Relaxed structures from a DFT study of an adlayer of NH2 on Ni(111)

They can include metastable forms and reference structures, such as a clean host or a free molecule. Learned potentials proposed many of the starting structures, and made any amorphous part.

A slab (H16N8Ni64, net moment 41.1 μB), relaxed in rev-vdW-DF2 with the first 32 atoms held:
88
Lattice="9.8909 0 0 -4.9455 8.5658 0 0 0 22.5" pbc="T T F"
Ni 0 0 6
Ni 2.473 0 6
Ni 4.946 0 6
Ni 7.418 0 6
Ni -1.236 2.141 6
Ni 1.236 2.141 6
Ni 3.709 2.141 6
Ni 6.182 2.141 6
Ni -2.473 4.283 6
Ni 0 4.283 6
Ni 2.473 4.283 6
Ni 4.946 4.283 6
Ni -3.709 6.424 6
Ni -1.236 6.424 6
Ni 1.236 6.424 6
Ni 3.709 6.424 6
Ni 0 1.428 8.019
Ni 2.473 1.428 8.019
Ni 4.946 1.428 8.019
Ni 7.418 1.428 8.019
Ni -1.236 3.569 8.019
Ni 1.236 3.569 8.019
Ni 3.709 3.569 8.019
Ni 6.182 3.569 8.019
Ni -2.473 5.71 8.019
Ni 0 5.71 8.019
Ni 2.473 5.71 8.019
Ni 4.946 5.71 8.019
Ni -3.709 7.852 8.019
Ni -1.236 7.852 8.019
Ni 1.236 7.852 8.019
Ni 3.709 7.852 8.019
Ni 1.233 0.728 10.004
Ni 3.728 0.71 10
Ni 6.18 0.713 10.044
Ni 8.668 0.706 10.024
Ni 2.485 2.84 10.034
Ni 4.955 2.878 10.023
Ni -1.23 5.002 10.029
Ni 1.236 4.979 10.05
Ni 3.699 4.992 10.047
Ni -2.489 7.109 10.035
Ni 0.018 7.124 10.026
Ni 2.478 7.148 10.029
Ni -0.006 2.847 10.058
Ni 7.414 2.854 10.053
Ni 6.2 5.016 10.075
Ni 4.951 7.114 10.073
Ni 2.486 0.017 11.886
Ni 0.058 0.002 12.018
Ni 3.774 2.109 12.04
Ni 6.135 2.171 12.049
Ni 4.975 4.34 12.031
Ni -1.204 6.468 12.048
Ni 7.439 0.049 12.05
Ni 1.28 2.139 12.092
Ni 8.658 2.078 12.053
Ni 2.474 4.198 12.06
Ni -2.413 4.304 12.065
Ni -0.043 4.298 12.058
Ni 1.303 6.404 12.053
Ni 3.654 6.434 12.054
Ni 0.011 8.495 12.051
Ni -3.697 6.452 12.427
N 8.001 1.083 13.613
N 4.941 2.064 13.605
N 1.864 3.18 13.62
N -1.222 4.261 13.622
N 2.479 6.404 13.625
N -0.634 7.487 13.613
N 5.483 5.106 13.707
N -4.116 7.972 13.67
H 1.472 0.068 14.121
H 8.749 0.706 14.203
H 4.933 1.215 14.179
H 7.263 1.503 14.186
H 2.59 2.763 14.212
H 4.926 2.906 14.19
H -1.248 3.409 14.194
H 1.103 3.553 14.198
H -1.216 5.094 14.219
H 2.434 5.559 14.205
H 0.093 7.064 14.201
H 2.469 7.245 14.213
H -1.385 7.849 14.209
H 6.229 4.688 14.274
H 4.751 5.49 14.315
H 5.19 7.555 14.405

A slab (H16N8Ni64, net moment 40 μB), relaxed in rev-vdW-DF2 with the first 32 atoms held:
88
Lattice="9.8909 0 0 -4.9455 8.5658 0 0 0 22.5" pbc="T T F"
Ni 0 0 6
Ni 2.473 0 6
Ni 4.946 0 6
Ni 7.418 0 6
Ni -1.236 2.141 6
Ni 1.236 2.141 6
Ni 3.709 2.141 6
Ni 6.182 2.141 6
Ni -2.473 4.283 6
Ni 0 4.283 6
Ni 2.473 4.283 6
Ni 4.946 4.283 6
Ni -3.709 6.424 6
Ni -1.236 6.424 6
Ni 1.236 6.424 6
Ni 3.709 6.424 6
Ni 0 1.428 8.019
Ni 2.473 1.428 8.019
Ni 4.946 1.428 8.019
Ni 7.418 1.428 8.019
Ni -1.236 3.569 8.019
Ni 1.236 3.569 8.019
Ni 3.709 3.569 8.019
Ni 6.182 3.569 8.019
Ni -2.473 5.71 8.019
Ni 0 5.71 8.019
Ni 2.473 5.71 8.019
Ni 4.946 5.71 8.019
Ni -3.709 7.852 8.019
Ni -1.236 7.852 8.019
Ni 1.236 7.852 8.019
Ni 3.709 7.852 8.019
Ni 1.222 0.68 10.018
Ni 3.69 0.725 9.984
Ni 6.197 0.728 10.017
Ni 7.407 2.824 10.027
Ni -0.009 2.86 9.986
Ni 2.495 2.885 10.018
Ni -1.215 5.022 10.027
Ni 6.176 5 9.999
Ni -0.005 7.118 10.017
Ni 8.661 0.709 10.055
Ni 4.958 2.836 10.08
Ni 1.244 4.994 10.055
Ni 3.726 5.013 10.089
Ni -2.45 7.137 10.08
Ni 2.488 7.13 10.098
Ni 4.939 7.115 10.089
Ni 4.924 0.013 11.867
Ni 1.239 2.14 11.881
Ni -2.45 4.269 11.865
Ni 7.368 0.04 12.037
Ni 5.008 4.24 12.044
Ni -3.641 6.392 12.045
Ni 1.177 6.448 12.037
Ni 2.485 0.052 12.07
Ni 3.671 2.105 12.07
Ni -1.181 2.163 12.066
Ni 0.009 4.224 12.066
Ni 2.484 4.277 12.083
Ni -4.934 8.559 12.083
Ni 6.177 2.131 12.407
Ni -1.23 6.434 12.405
Ni 3.726 6.415 12.391
N 3.063 1.087 13.633
N -0.597 3.2 13.627
N 6.893 0.851 13.711
N 5.494 3.43 13.714
N 2.975 5.144 13.68
N -2.695 6.377 13.714
N 0.236 6.453 13.711
N 4.452 7.7 13.681
H 2.332 1.511 14.215
H 0.127 2.781 14.22
H -1.309 3.61 14.243
H 6.181 0.47 14.341
H 3.767 0.68 14.26
H 7.6 1.331 14.281
H 4.786 2.955 14.288
H 6.218 3.797 14.341
H 3.719 4.749 14.263
H -2.648 5.568 14.343
H 0.172 5.599 14.28
H 2.261 5.597 14.258
H -2.637 7.228 14.287
H 0.208 7.26 14.343
H 5.167 7.252 14.261
H 3.704 8.091 14.26

A slab (H16N8Ni64, net moment 40.6 μB), relaxed in rev-vdW-DF2 with the first 32 atoms held:
88
Lattice="9.8909 0 0 -4.9455 8.5658 0 0 0 22.5" pbc="T T F"
Ni 0 0 6
Ni 2.473 0 6
Ni 4.946 0 6
Ni 7.418 0 6
Ni -1.236 2.141 6
Ni 1.236 2.141 6
Ni 3.709 2.141 6
Ni 6.182 2.141 6
Ni -2.473 4.283 6
Ni 0 4.283 6
Ni 2.473 4.283 6
Ni 4.946 4.283 6
Ni -3.709 6.424 6
Ni -1.236 6.424 6
Ni 1.236 6.424 6
Ni 3.709 6.424 6
Ni 0 1.428 8.019
Ni 2.473 1.428 8.019
Ni 4.946 1.428 8.019
Ni 7.418 1.428 8.019
Ni -1.236 3.569 8.019
Ni 1.236 3.569 8.019
Ni 3.709 3.569 8.019
Ni 6.182 3.569 8.019
Ni -2.473 5.71 8.019
Ni 0 5.71 8.019
Ni 2.473 5.71 8.019
Ni 4.946 5.71 8.019
Ni -3.709 7.852 8.019
Ni -1.236 7.852 8.019
Ni 1.236 7.852 8.019
Ni 3.709 7.852 8.019
Ni 1.234 0.692 10.039
Ni 3.688 0.718 10.003
Ni 6.215 0.725 9.999
Ni 4.967 2.845 9.972
Ni 2.482 2.86 10.047
Ni -1.227 4.995 10.045
Ni 3.684 5.001 9.981
Ni 6.214 5.017 10.007
Ni -0.006 7.127 9.985
Ni 8.677 0.718 10.094
Ni 0.007 2.825 10.069
Ni 7.456 2.846 10.096
Ni 1.226 4.984 10.053
Ni -2.484 7.135 10.129
Ni 2.464 7.147 10.06
Ni 4.945 7.106 10.075
Ni 4.947 4.305 11.844
Ni 4.955 0.016 11.873
Ni 1.315 2.104 12.037
Ni 3.8 2.195 12.026
Ni 6.158 2.177 12.043
Ni 0.006 4.2 12.039
Ni 7.39 4.309 12.032
Ni 2.526 0.046 12.128
Ni 7.405 0 12.072
Ni 2.479 4.273 12.083
Ni 3.632 6.346 12.058
Ni -1.191 6.486 12.082
Ni 1.175 6.463 12.052
Ni 4.97 8.458 12.057
Ni 8.682 2.093 12.417
Ni 6.177 6.382 12.382
N 2.038 1.231 13.614
N 4.981 2.172 13.611
N 3.057 5.292 13.625
N 0.008 6.505 13.624
N 7.847 0.855 13.693
N -0.415 3.357 13.697
N 6.928 5.11 13.704
N 5.295 7.522 13.728
H 2.756 1.734 14.142
H 1.279 0.948 14.24
H 4.931 1.321 14.185
H 5.001 2.975 14.247
H 3.743 4.84 14.24
H 0.028 5.656 14.201
H 2.304 5.679 14.203
H 4.559 6.991 14.208
H 0.041 7.332 14.226
H 8.548 0.401 14.287
H 7.132 1.317 14.263
H 0.328 2.956 14.276
H -1.172 3.72 14.287
H 6.214 4.729 14.334
H -2.261 5.601 14.269
H -3.839 7.72 14.391

A slab (H18N9Ni64, net moment 41.1 μB), relaxed in rev-vdW-DF2 with the first 32 atoms held:
91
Lattice="9.8909 0 0 -4.9455 8.5658 0 0 0 22.5" pbc="T T F"
Ni 0 0 6
Ni 2.473 0 6
Ni 4.946 0 6
Ni 7.418 0 6
Ni -1.236 2.141 6
Ni 1.236 2.141 6
Ni 3.709 2.141 6
Ni 6.182 2.141 6
Ni -2.473 4.283 6
Ni 0 4.283 6
Ni 2.473 4.283 6
Ni 4.946 4.283 6
Ni -3.709 6.424 6
Ni -1.236 6.424 6
Ni 1.236 6.424 6
Ni 3.709 6.424 6
Ni 0 1.428 8.019
Ni 2.473 1.428 8.019
Ni 4.946 1.428 8.019
Ni 7.418 1.428 8.019
Ni -1.236 3.569 8.019
Ni 1.236 3.569 8.019
Ni 3.709 3.569 8.019
Ni 6.182 3.569 8.019
Ni -2.473 5.71 8.019
Ni 0 5.71 8.019
Ni 2.473 5.71 8.019
Ni 4.946 5.71 8.019
Ni -3.709 7.852 8.019
Ni -1.236 7.852 8.019
Ni 1.236 7.852 8.019
Ni 3.709 7.852 8.019
Ni 1.251 0.696 10.046
Ni 6.149 0.726 10.044
Ni 8.634 0.697 10.03
Ni 0.012 2.82 9.971
Ni 4.949 2.869 10.036
Ni -1.249 4.987 10.011
Ni 1.268 4.996 10
Ni 6.208 4.981 10.033
Ni -2.47 7.132 10.05
Ni 2.463 7.141 10.017
Ni 4.961 7.125 10.005
Ni 3.722 0.719 10.084
Ni 2.474 2.869 10.071
Ni 7.443 2.863 10.068
Ni 3.697 5.003 10.077
Ni 0.001 7.151 10.084
Ni 0.052 4.236 11.845
Ni 7.307 0.02 12.007
Ni -1.138 2.09 12.035
Ni 1.222 2.12 12.047
Ni 3.724 2.207 12.039
Ni 6.221 2.191 12.019
Ni 5 4.326 12.015
Ni -1.214 6.333 12.014
Ni 1.245 6.333 12.025
Ni 3.723 6.523 12.027
Ni 4.966 8.517 12.001
Ni 6.209 6.358 12.067
Ni -2.489 8.535 12.064
Ni 4.889 0.004 12.346
Ni -2.311 4.186 12.43
Ni 2.507 4.284 12.374
N 0.056 2.161 13.616
N 5.498 5.314 13.605
N 4.222 7.713 13.597
N 6.86 2.831 13.704
N 3.241 3.019 13.703
N -1.472 5.472 13.7
N 1.785 5.543 13.704
N -1.517 8.546 13.665
N 1.37 8.521 13.665
H 4.718 5.716 14.128
H 3.509 8.264 14.086
H 3.454 0.829 14.238
H 0.106 1.329 14.212
H 7.601 2.331 14.205
H 0.004 2.996 14.209
H 2.535 6.001 14.236
H 5.005 7.493 14.221
H 1.287 7.659 14.215
H 6.218 0.781 14.262
H 2.474 2.648 14.277
H 3.914 3.509 14.301
H 6.142 4.861 14.256
H -0.655 5.205 14.254
H -2.177 5.852 14.341
H -1.446 7.711 14.253
H 6.129 3.107 14.367
H 1.214 5.011 14.371

A slab (H18N9Ni64, net moment 40.2 μB), relaxed in rev-vdW-DF2 with the first 32 atoms held:
91
Lattice="9.8909 0 0 -4.9455 8.5658 0 0 0 22.5" pbc="T T F"
Ni 0 0 6
Ni 2.473 0 6
Ni 4.946 0 6
Ni 7.418 0 6
Ni -1.236 2.141 6
Ni 1.236 2.141 6
Ni 3.709 2.141 6
Ni 6.182 2.141 6
Ni -2.473 4.283 6
Ni 0 4.283 6
Ni 2.473 4.283 6
Ni 4.946 4.283 6
Ni -3.709 6.424 6
Ni -1.236 6.424 6
Ni 1.236 6.424 6
Ni 3.709 6.424 6
Ni 0 1.428 8.019
Ni 2.473 1.428 8.019
Ni 4.946 1.428 8.019
Ni 7.418 1.428 8.019
Ni -1.236 3.569 8.019
Ni 1.236 3.569 8.019
Ni 3.709 3.569 8.019
Ni 6.182 3.569 8.019
Ni -2.473 5.71 8.019
Ni 0 5.71 8.019
Ni 2.473 5.71 8.019
Ni 4.946 5.71 8.019
Ni -3.709 7.852 8.019
Ni -1.236 7.852 8.019
Ni 1.236 7.852 8.019
Ni 3.709 7.852 8.019
Ni 1.243 0.704 10.048
Ni 0.007 2.831 9.966
Ni 4.97 2.847 10.044
Ni -1.254 4.995 10.006
Ni 1.276 5.001 10.005
Ni 3.71 4.96 9.996
Ni 6.21 4.987 10.041
Ni -2.482 7.138 10.05
Ni 4.962 7.143 9.978
Ni 2.444 7.164 10.005
Ni 3.729 0.716 10.088
Ni 8.624 0.699 10.068
Ni 2.48 2.863 10.056
Ni 7.438 2.861 10.077
Ni -0.01 7.15 10.082
Ni 6.175 0.693 10.151
Ni 0.027 4.276 11.839
Ni 3.683 6.412 11.818
Ni -1.134 2.156 12.043
Ni 1.222 2.17 12.017
Ni 3.721 2.225 12.036
Ni 4.987 4.332 12.008
Ni -1.247 6.358 12.014
Ni 1.227 6.362 12.027
Ni 4.957 8.525 12.02
Ni 6.242 2.184 12.054
Ni 6.134 6.417 12.074
Ni -2.521 8.563 12.051
Ni 4.88 0.031 12.366
Ni -2.371 4.237 12.421
Ni 2.489 4.3 12.379
Ni 2.485 8.519 12.385
N 3.404 0.007 13.642
N 0.101 2.349 13.614
N 5.31 5.451 13.584
N 3.965 8.31 13.626
N 6.812 2.908 13.731
N 3.249 3.034 13.708
N -1.584 5.534 13.707
N 1.749 5.573 13.707
N 1.191 8.545 13.765
H 4.464 5.722 14.094
H 3.441 0.86 14.211
H 0.357 1.573 14.235
H 0.12 3.215 14.161
H 4.082 7.452 14.172
H -1.478 7.74 14.234
H 8.792 0.511 14.296
H 6.131 0.825 14.348
H 7.587 2.511 14.272
H 2.483 2.676 14.291
H 3.929 3.516 14.303
H 5.974 5.098 14.281
H -0.813 5.208 14.296
H -2.289 5.951 14.327
H 2.442 6.051 14.295
H 1.127 7.7 14.344
H 6.093 3.249 14.376
H 1.135 5.063 14.352

A slab (H18N9Ni64, net moment 40.1 μB), relaxed in rev-vdW-DF2 with the first 32 atoms held:
91
Lattice="9.8909 0 0 -4.9455 8.5658 0 0 0 22.5" pbc="T T F"
Ni 0 0 6
Ni 2.473 0 6
Ni 4.946 0 6
Ni 7.418 0 6
Ni -1.236 2.141 6
Ni 1.236 2.141 6
Ni 3.709 2.141 6
Ni 6.182 2.141 6
Ni -2.473 4.283 6
Ni 0 4.283 6
Ni 2.473 4.283 6
Ni 4.946 4.283 6
Ni -3.709 6.424 6
Ni -1.236 6.424 6
Ni 1.236 6.424 6
Ni 3.709 6.424 6
Ni 0 1.428 8.019
Ni 2.473 1.428 8.019
Ni 4.946 1.428 8.019
Ni 7.418 1.428 8.019
Ni -1.236 3.569 8.019
Ni 1.236 3.569 8.019
Ni 3.709 3.569 8.019
Ni 6.182 3.569 8.019
Ni -2.473 5.71 8.019
Ni 0 5.71 8.019
Ni 2.473 5.71 8.019
Ni 4.946 5.71 8.019
Ni -3.709 7.852 8.019
Ni -1.236 7.852 8.019
Ni 1.236 7.852 8.019
Ni 3.709 7.852 8.019
Ni 6.194 0.69 10.043
Ni 8.678 0.685 10.002
Ni 4.945 2.817 10.009
Ni 0.023 2.867 9.969
Ni 7.409 2.873 10.008
Ni 3.702 4.999 9.987
Ni 6.207 4.993 10.013
Ni -2.465 7.141 10.047
Ni 4.958 7.158 10.027
Ni 1.233 0.714 10.078
Ni 3.715 0.716 10.075
Ni 2.491 2.864 10.067
Ni -1.247 4.981 10.071
Ni 1.225 5.021 10.069
Ni 0.002 7.121 10.088
Ni 2.465 7.116 10.079
Ni -1.219 2.143 11.842
Ni 4.936 4.233 11.87
Ni 7.516 0.022 12.016
Ni 6.236 2.11 12.013
Ni 1.227 2.205 12.029
Ni -0.015 4.221 12.049
Ni 2.476 4.359 12.049
Ni 3.8 6.422 12.009
Ni 6.158 6.399 12.006
Ni 2.489 0.029 12.054
Ni 4.938 0.007 12.055
Ni -1.28 6.365 12.055
Ni 3.723 2.19 12.17
Ni 7.392 4.248 12.406
Ni 1.246 6.488 12.405
Ni 0.054 0.094 12.475
N 6.649 2.965 13.645
N 0.399 3.052 13.599
N 5.007 6.077 13.562
N 1.6 0.076 13.713
N 8.401 0.118 13.708
N 2.107 5.306 13.692
N -1.741 5.508 13.707
N 0.463 7.759 13.684
N 3.925 2.522 14.039
H 5.015 5.165 14.037
H -0.286 2.486 14.108
H 5.706 3.035 14.105
H 2.898 5.711 14.201
H 1.74 0.93 14.261
H 8.245 0.943 14.295
H 7.353 2.683 14.337
H 1.142 3.297 14.261
H -1.03 5.037 14.279
H -2.513 5.809 14.311
H 5.044 6.809 14.281
H -0.29 7.362 14.254
H -3.204 7.832 14.324
H 3.396 7.863 14.32
H 1.154 8.237 14.27
H 3.147 3.052 14.447
H 1.368 5.071 14.363
H 3.973 1.614 14.518

A slab (H18N9Ni64, net moment 40.2 μB), relaxed in rev-vdW-DF2 with the first 32 atoms held:
91
Lattice="9.8909 0 0 -4.9455 8.5658 0 0 0 22.5" pbc="T T F"
Ni 0 0 6
Ni 2.473 0 6
Ni 4.946 0 6
Ni 7.418 0 6
Ni -1.236 2.141 6
Ni 1.236 2.141 6
Ni 3.709 2.141 6
Ni 6.182 2.141 6
Ni -2.473 4.283 6
Ni 0 4.283 6
Ni 2.473 4.283 6
Ni 4.946 4.283 6
Ni -3.709 6.424 6
Ni -1.236 6.424 6
Ni 1.236 6.424 6
Ni 3.709 6.424 6
Ni 0 1.428 8.019
Ni 2.473 1.428 8.019
Ni 4.946 1.428 8.019
Ni 7.418 1.428 8.019
Ni -1.236 3.569 8.019
Ni 1.236 3.569 8.019
Ni 3.709 3.569 8.019
Ni 6.182 3.569 8.019
Ni -2.473 5.71 8.019
Ni 0 5.71 8.019
Ni 2.473 5.71 8.019
Ni 4.946 5.71 8.019
Ni -3.709 7.852 8.019
Ni -1.236 7.852 8.019
Ni 1.236 7.852 8.019
Ni 3.709 7.852 8.019
Ni 8.667 0.68 10.007
Ni 4.947 2.822 9.99
Ni 0.021 2.868 9.965
Ni 2.49 2.86 10.049
Ni 7.407 2.874 10.004
Ni 3.703 5.001 9.98
Ni 6.215 4.992 10.004
Ni -2.462 7.13 10.043
Ni 4.959 7.157 10.024
Ni 1.226 0.713 10.053
Ni 3.719 0.687 10.078
Ni 6.177 0.696 10.083
Ni -1.234 4.986 10.079
Ni 1.232 5.023 10.076
Ni 2.465 7.122 10.073
Ni 0.016 7.146 10.157
Ni -1.231 2.14 11.835
Ni 4.948 4.235 11.856
Ni 7.474 0.021 12.022
Ni 1.208 2.181 12.007
Ni 3.692 2.174 12.048
Ni 6.243 2.169 12.026
Ni 2.523 4.293 12.042
Ni 3.795 6.418 11.995
Ni 6.151 6.378 12.006
Ni -2.543 8.551 12.022
Ni 0.001 4.203 12.057
Ni -1.282 6.375 12.064
Ni 4.891 0.032 12.36
Ni -0.006 0.078 12.424
Ni -2.457 4.262 12.363
Ni 1.266 6.418 12.372
N 4.226 1.349 13.638
N 0.452 3.024 13.612
N 2.146 5.249 13.645
N 4.987 6.09 13.564
N 1.52 0.059 13.716
N 8.36 0.133 13.713
N 6.7 3.008 13.707
N -1.734 5.526 13.724
N 0.576 7.505 13.756
H 4.932 5.181 14.039
H -0.226 2.458 14.131
H 3.518 0.903 14.229
H 5.001 1.712 14.203
H 1.243 3.216 14.237
H 2.908 5.702 14.159
H 1.511 0.918 14.274
H 8.214 0.961 14.297
H 7.463 2.745 14.34
H 5.991 3.469 14.291
H -1.044 5.02 14.293
H 1.414 4.976 14.309
H -2.524 5.803 14.316
H 5.04 6.82 14.283
H -0.173 7.082 14.319
H -3.296 7.822 14.34
H 3.416 7.884 14.337
H 1.271 7.965 14.356

A slab (H24N12Ni64, net moment 38.6 μB), relaxed in rev-vdW-DF2 with the first 32 atoms held:
100
Lattice="9.8909 0 0 -4.9455 8.5658 0 0 0 22.5" pbc="T T F"
Ni 0 0 6
Ni 2.473 0 6
Ni 4.946 0 6
Ni 7.418 0 6
Ni -1.236 2.141 6
Ni 1.236 2.141 6
Ni 3.709 2.141 6
Ni 6.182 2.141 6
Ni -2.473 4.283 6
Ni 0 4.283 6
Ni 2.473 4.283 6
Ni 4.946 4.283 6
Ni -3.709 6.424 6
Ni -1.236 6.424 6
Ni 1.236 6.424 6
Ni 3.709 6.424 6
Ni 0 1.428 8.019
Ni 2.473 1.428 8.019
Ni 4.946 1.428 8.019
Ni 7.418 1.428 8.019
Ni -1.236 3.569 8.019
Ni 1.236 3.569 8.019
Ni 3.709 3.569 8.019
Ni 6.182 3.569 8.019
Ni -2.473 5.71 8.019
Ni 0 5.71 8.019
Ni 2.473 5.71 8.019
Ni 4.946 5.71 8.019
Ni -3.709 7.852 8.019
Ni -1.236 7.852 8.019
Ni 1.236 7.852 8.019
Ni 3.709 7.852 8.019
Ni 3.708 0.688 10.045
Ni 8.648 0.692 10.012
Ni 2.471 2.822 10.018
Ni 0.022 2.869 10.045
Ni 4.961 2.871 10.013
Ni 7.446 2.873 10.018
Ni 1.23 4.975 10.013
Ni 6.181 4.971 10.045
Ni 4.944 7.105 10.018
Ni -2.457 7.154 10.012
Ni 0.028 7.156 10.018
Ni 2.495 7.152 10.045
Ni 1.233 0.718 10.075
Ni 6.177 0.715 10.076
Ni -1.242 4.998 10.075
Ni 3.705 5 10.076
Ni -1.208 2.099 11.942
Ni 3.76 2.138 11.942
Ni -3.658 6.421 11.942
Ni 1.264 6.381 11.942
Ni 6.268 2.196 11.984
Ni 2.468 4.181 11.983
Ni -1.151 6.479 11.983
Ni 4.941 8.464 11.983
Ni 2.396 0.022 12.171
Ni 7.36 0.055 12.171
Ni -0.059 4.338 12.171
Ni 4.868 4.306 12.171
Ni 4.94 0.045 12.27
Ni 1.194 2.123 12.27
Ni -2.478 4.329 12.27
Ni 3.666 6.406 12.27
N 4.495 1.435 13.533
N -0.232 1.813 13.532
N -2.923 5.718 13.532
N 2.241 6.096 13.533
N 6.961 3.019 13.568
N 2.102 3.169 13.568
N -0.457 7.301 13.567
N 4.575 7.452 13.567
H -0.186 0.927 14.039
H 5.286 1.837 14.04
H 2.287 5.21 14.039
H -2.132 6.121 14.039
N 2.251 0.122 14.137
N 7.202 0.13 14.137
H 7.762 2.632 14.067
H 2.838 2.67 14.067
N -0.217 4.413 14.137
N 4.724 4.405 14.137
H 0.343 6.914 14.067
H 5.31 6.952 14.067
H 3.793 0.98 14.16
H -0.189 2.649 14.16
H 1.367 3.521 14.212
H 6.289 3.479 14.213
H 6.265 5.263 14.16
H 2.284 6.932 14.161
H -1.129 7.761 14.212
H 3.84 7.804 14.211
H 6.239 0.195 14.48
H 1.712 0.922 14.481
H -1.179 4.48 14.481
H 4.184 5.204 14.481
H 7.677 0.932 14.561
H 4.271 3.591 14.562
H 0.261 5.213 14.562
H -3.149 7.874 14.561

A slab (H24N12Ni64, net moment 40 μB), relaxed in rev-vdW-DF2 with the first 32 atoms held:
100
Lattice="9.8909 0 0 -4.9455 8.5658 0 0 0 22.5" pbc="T T F"
Ni 0 0 6
Ni 2.473 0 6
Ni 4.946 0 6
Ni 7.418 0 6
Ni -1.236 2.141 6
Ni 1.236 2.141 6
Ni 3.709 2.141 6
Ni 6.182 2.141 6
Ni -2.473 4.283 6
Ni 0 4.283 6
Ni 2.473 4.283 6
Ni 4.946 4.283 6
Ni -3.709 6.424 6
Ni -1.236 6.424 6
Ni 1.236 6.424 6
Ni 3.709 6.424 6
Ni 0 1.428 8.019
Ni 2.473 1.428 8.019
Ni 4.946 1.428 8.019
Ni 7.418 1.428 8.019
Ni -1.236 3.569 8.019
Ni 1.236 3.569 8.019
Ni 3.709 3.569 8.019
Ni 6.182 3.569 8.019
Ni -2.473 5.71 8.019
Ni 0 5.71 8.019
Ni 2.473 5.71 8.019
Ni 4.946 5.71 8.019
Ni -3.709 7.852 8.019
Ni -1.236 7.852 8.019
Ni 1.236 7.852 8.019
Ni 3.709 7.852 8.019
Ni 1.216 0.714 10.027
Ni 3.713 0.697 9.984
Ni -0.021 2.848 9.997
Ni 2.487 2.878 10.013
Ni 4.965 2.876 10.048
Ni -1.27 4.976 10.034
Ni 1.244 4.976 10.016
Ni -2.472 7.126 9.989
Ni 0.032 7.125 9.974
Ni 2.507 7.166 10.022
Ni 4.98 7.151 10.048
Ni 6.189 0.742 10.095
Ni 8.661 0.691 10.091
Ni 7.399 2.859 10.132
Ni 3.701 5.006 10.107
Ni 6.177 4.966 10.078
Ni 3.7 2.111 11.912
Ni 1.256 2.172 11.946
Ni -1.187 6.429 11.934
Ni 1.316 6.411 11.938
Ni -1.22 2.12 12.02
Ni -0.019 4.282 11.969
Ni -3.628 6.362 12.007
Ni 3.81 6.52 12.025
Ni 0.002 8.454 11.981
Ni -2.489 8.563 11.95
Ni 7.348 0.02 12.178
Ni 4.866 4.315 12.175
Ni 2.432 4.293 12.309
Ni 6.108 2.134 12.355
Ni 0.11 0.056 12.66
Ni -2.344 4.303 12.716
N 4.566 1.736 13.538
N -0.628 7.36 13.531
N 1.872 2.921 13.61
N 1.84 5.676 13.597
N 1.767 0.065 13.724
N -0.658 1.462 13.704
N 4.292 7.234 13.732
N 6.83 3.003 13.85
N -0.686 4.355 13.768
N -3.105 5.761 13.75
H 4.528 0.816 13.98
N 7.007 0.052 14.124
H 2.643 2.453 14.095
N 4.478 4.362 14.121
H 2.629 6.036 14.134
H 0.142 7.005 14.101
H -1.333 7.836 14.104
H 1.156 5.225 14.21
H -2.317 6.189 14.244
H 1.805 0.916 14.288
H 8.509 0.975 14.277
H 0.096 1.865 14.265
H 4.604 2.473 14.254
H 1.248 3.377 14.282
H -0.728 5.222 14.312
H 5.082 6.872 14.27
H 3.605 7.718 14.338
H -3.223 7.815 14.34
H 6.345 0.76 14.447
H 7.512 2.493 14.418
H 6.073 3.427 14.422
H -0.73 3.556 14.405
H 3.561 3.974 14.358
H 4.352 5.334 14.412
H 6.168 5.288 14.419
H 1.665 7.727 14.431

A slab (H24N12Ni64, net moment 39 μB), relaxed in rev-vdW-DF2 with the first 32 atoms held:
100
Lattice="9.8909 0 0 -4.9455 8.5658 0 0 0 22.5" pbc="T T F"
Ni 0 0 6
Ni 2.473 0 6
Ni 4.946 0 6
Ni 7.418 0 6
Ni -1.236 2.141 6
Ni 1.236 2.141 6
Ni 3.709 2.141 6
Ni 6.182 2.141 6
Ni -2.473 4.283 6
Ni 0 4.283 6
Ni 2.473 4.283 6
Ni 4.946 4.283 6
Ni -3.709 6.424 6
Ni -1.236 6.424 6
Ni 1.236 6.424 6
Ni 3.709 6.424 6
Ni 0 1.428 8.019
Ni 2.473 1.428 8.019
Ni 4.946 1.428 8.019
Ni 7.418 1.428 8.019
Ni -1.236 3.569 8.019
Ni 1.236 3.569 8.019
Ni 3.709 3.569 8.019
Ni 6.182 3.569 8.019
Ni -2.473 5.71 8.019
Ni 0 5.71 8.019
Ni 2.473 5.71 8.019
Ni 4.946 5.71 8.019
Ni -3.709 7.852 8.019
Ni -1.236 7.852 8.019
Ni 1.236 7.852 8.019
Ni 3.709 7.852 8.019
Ni 3.702 0.678 10.003
Ni -0.006 2.85 9.99
Ni 2.504 2.832 9.972
Ni -1.264 4.982 10.033
Ni 1.252 4.972 9.975
Ni -2.487 7.146 10.022
Ni 0.028 7.123 9.964
Ni 2.502 7.169 10.038
Ni 1.215 0.691 10.068
Ni 8.645 0.71 10.062
Ni 6.185 0.755 10.087
Ni 4.972 2.881 10.053
Ni 7.398 2.873 10.116
Ni 3.728 5.026 10.078
Ni 6.189 4.984 10.077
Ni 4.94 7.145 10.126
Ni 3.756 2.06 11.931
Ni 1.287 6.369 11.911
Ni -1.183 6.455 11.926
Ni -1.23 2.186 11.986
Ni 1.304 2.162 11.95
Ni 2.514 4.178 11.959
Ni 0.029 4.304 11.953
Ni -3.645 6.393 12.025
Ni 0.011 8.463 11.964
Ni 2.405 0.022 12.162
Ni 7.34 0.056 12.152
Ni 4.926 4.313 12.166
Ni 9.857 0.051 12.295
Ni 3.68 6.402 12.301
Ni 6.168 2.174 12.398
Ni -2.268 4.392 12.746
N 1.933 3.135 13.523
N 2.191 6.071 13.538
N -0.472 7.338 13.487
N -0.47 1.457 13.568
N 4.649 1.788 13.559
N -3.029 5.832 13.74
N 4.514 7.404 13.664
N -0.591 4.401 13.756
N 6.919 3.084 13.871
H 4.684 0.872 14.012
H 0.383 1.794 14.024
H 2.167 5.165 14.006
H 0.251 6.822 13.993
N 2.286 0.101 14.114
N 7.075 0.133 14.115
H 2.596 2.6 14.085
H 1.217 3.571 14.111
N 4.567 4.434 14.11
H 5.332 7.024 14.149
H -1.24 7.74 14.084
H -2.373 6.44 14.234
H 2.266 6.824 14.233
H 8.805 1.01 14.258
H 4.655 2.528 14.272
H 3.65 4.018 14.292
H -0.571 5.25 14.325
H 3.796 7.801 14.3
H 1.229 8.266 14.344
H 6.156 3.501 14.444
H -0.601 3.582 14.372
H 4.404 5.396 14.422
H 6.225 5.386 14.411
H 1.348 0.011 14.508
H 2.659 0.962 14.521
H 6.923 1.079 14.471
H 7.649 2.661 14.452
